Relaxed structures: NH4At

In NH4At, every At atom was replaced by Br or I. Each began in the structure of NH4At, and the atoms and the lattice relaxed within its symmetry.

NH4At (Imm2), relaxed in r2SCAN+D3(BJ)-ATM (our DFT code):
{"group": "Imm2", "cell": {"a": 5.353, "b": 7.363, "c": 5.088}, "sites": [["At", "2b", 0, 0.5, 0.9914], ["H", "4c", 0.1567, 0, 0.1208], ["H", "4d", 0, 0.1148, 0.8887], ["N", "2a", 0, 0, 0.002]]}

NH4At (Imm2), relaxed in mBEEF (VASP):
{"group": "Imm2", "cell": {"a": 5.415, "b": 7.461, "c": 5.216}, "sites": [["At", "2b", 0, 0.5, 0.9732], ["H", "4c", 0.1548, 0, 0.1216], ["H", "4d", 0, 0.1135, 0.8953], ["N", "2a", 0, 0, 0.0054]]}

NH4Br (Imm2), relaxed in r2SCAN (our DFT code) (doubtful: two programs disagree under PBEsol):
{"group": "Imm2", "cell": {"a": 4.995, "b": 6.798, "c": 4.724}, "sites": [["Br", "2b", 0, 0.5, 0.9748], ["H", "4c", 0.168, 0, 0.1328], ["H", "4d", 0, 0.1246, 0.8837], ["N", "2a", 0, 0, 0.0047]]}

NH4Br (Imm2), relaxed in PBEsol (our DFT code) (doubtful: two programs disagree under PBEsol):
{"group": "Imm2", "cell": {"a": 5.176, "b": 6.58, "c": 5.006}, "sites": [["Br", "2b", 0, 0.5, 0.9182], ["H", "4c", 0.1652, 0, 0.1378], ["H", "4d", 0, 0.1324, 0.9019], ["N", "2a", 0, 0, 0.0151]]}

NH4Br (Imm2), relaxed in r2SCAN+D3(BJ)-ATM (our DFT code):
{"group": "Imm2", "cell": {"a": 4.969, "b": 6.754, "c": 4.648}, "sites": [["Br", "2b", 0, 0.5, 0.9811], ["H", "4c", 0.1689, 0, 0.1335], ["H", "4d", 0, 0.1254, 0.8805], ["N", "2a", 0, 0, 0.0034]]}

NH4Br (Imm2), relaxed in mBEEF (VASP):
{"group": "Imm2", "cell": {"a": 5.0, "b": 6.837, "c": 4.758}, "sites": [["Br", "2b", 0, 0.5, 0.968], ["H", "4c", 0.1675, 0, 0.1332], ["H", "4d", 0, 0.1239, 0.8861], ["N", "2a", 0, 0, 0.0059]]}

NH4I (Imm2), relaxed in r2SCAN (our DFT code) (doubtful: two programs disagree under PBEsol):
{"group": "Imm2", "cell": {"a": 5.28, "b": 7.261, "c": 5.05}, "sites": [["H", "4c", 0.1588, 0, 0.1231], ["H", "4d", 0, 0.1164, 0.8895], ["I", "2b", 0, 0.5, 0.9838], ["N", "2a", 0, 0, 0.0034]]}

NH4I (Imm2), relaxed in PBEsol (our DFT code) (doubtful: two programs disagree under PBEsol):
{"group": "Imm2", "cell": {"a": 5.329, "b": 7.109, "c": 5.055}, "sites": [["H", "4c", 0.1598, 0, 0.1289], ["H", "4d", 0, 0.1215, 0.8936], ["I", "2b", 0, 0.5, 0.9607], ["N", "2a", 0, 0, 0.0071]]}

NH4I (Imm2), relaxed in r2SCAN+D3(BJ)-ATM (our DFT code):
{"group": "Imm2", "cell": {"a": 5.239, "b": 7.203, "c": 4.972}, "sites": [["H", "4c", 0.16, 0, 0.1237], ["H", "4d", 0, 0.1173, 0.8866], ["I", "2b", 0, 0.5, 0.9899], ["N", "2a", 0, 0, 0.0022]]}

NH4I (Imm2), relaxed in mBEEF (VASP):
{"group": "Imm2", "cell": {"a": 5.302, "b": 7.311, "c": 5.096}, "sites": [["H", "4c", 0.1578, 0, 0.1237], ["H", "4d", 0, 0.1156, 0.8924], ["I", "2b", 0, 0.5, 0.9756], ["N", "2a", 0, 0, 0.005]]}

NH4I (Imm2), held on the lattice of NH4At, relaxed in r2SCAN (our DFT code) (doubtful: two programs disagree under PBEsol):
{"group": "Imm2", "cell": {"a": 5.391, "b": 7.427, "c": 5.17}, "sites": [["H", "4c", 0.1557, 0, 0.1232], ["H", "4d", 0, 0.1138, 0.8949], ["I", "2b", 0, 0.5, 0.9702], ["N", "2a", 0, 0, 0.0063]]}

NH4I (Imm2), held on the lattice of NH4At, relaxed in PBEsol (our DFT code) (doubtful: two programs disagree under PBEsol):
{"group": "Imm2", "cell": {"a": 5.429, "b": 7.283, "c": 5.135}, "sites": [["H", "4c", 0.1574, 0, 0.1297], ["H", "4d", 0, 0.1184, 0.8979], ["I", "2b", 0, 0.5, 0.9473], ["N", "2a", 0, 0, 0.01]]}

NH4I (Imm2), held on the lattice of NH4At, relaxed in r2SCAN+D3(BJ)-ATM (our DFT code):
{"group": "Imm2", "cell": {"a": 5.351, "b": 7.363, "c": 5.09}, "sites": [["H", "4c", 0.1569, 0, 0.1235], ["H", "4d", 0, 0.1148, 0.8917], ["I", "2b", 0, 0.5, 0.9775], ["N", "2a", 0, 0, 0.0048]]}

NH4I (Imm2), held on the lattice of NH4At, relaxed in mBEEF (VASP):
{"group": "Imm2", "cell": {"a": 5.414, "b": 7.462, "c": 5.217}, "sites": [["H", "4c", 0.1549, 0, 0.1235], ["H", "4d", 0, 0.1133, 0.8974], ["I", "2b", 0, 0.5, 0.9632], ["N", "2a", 0, 0, 0.0076]]}
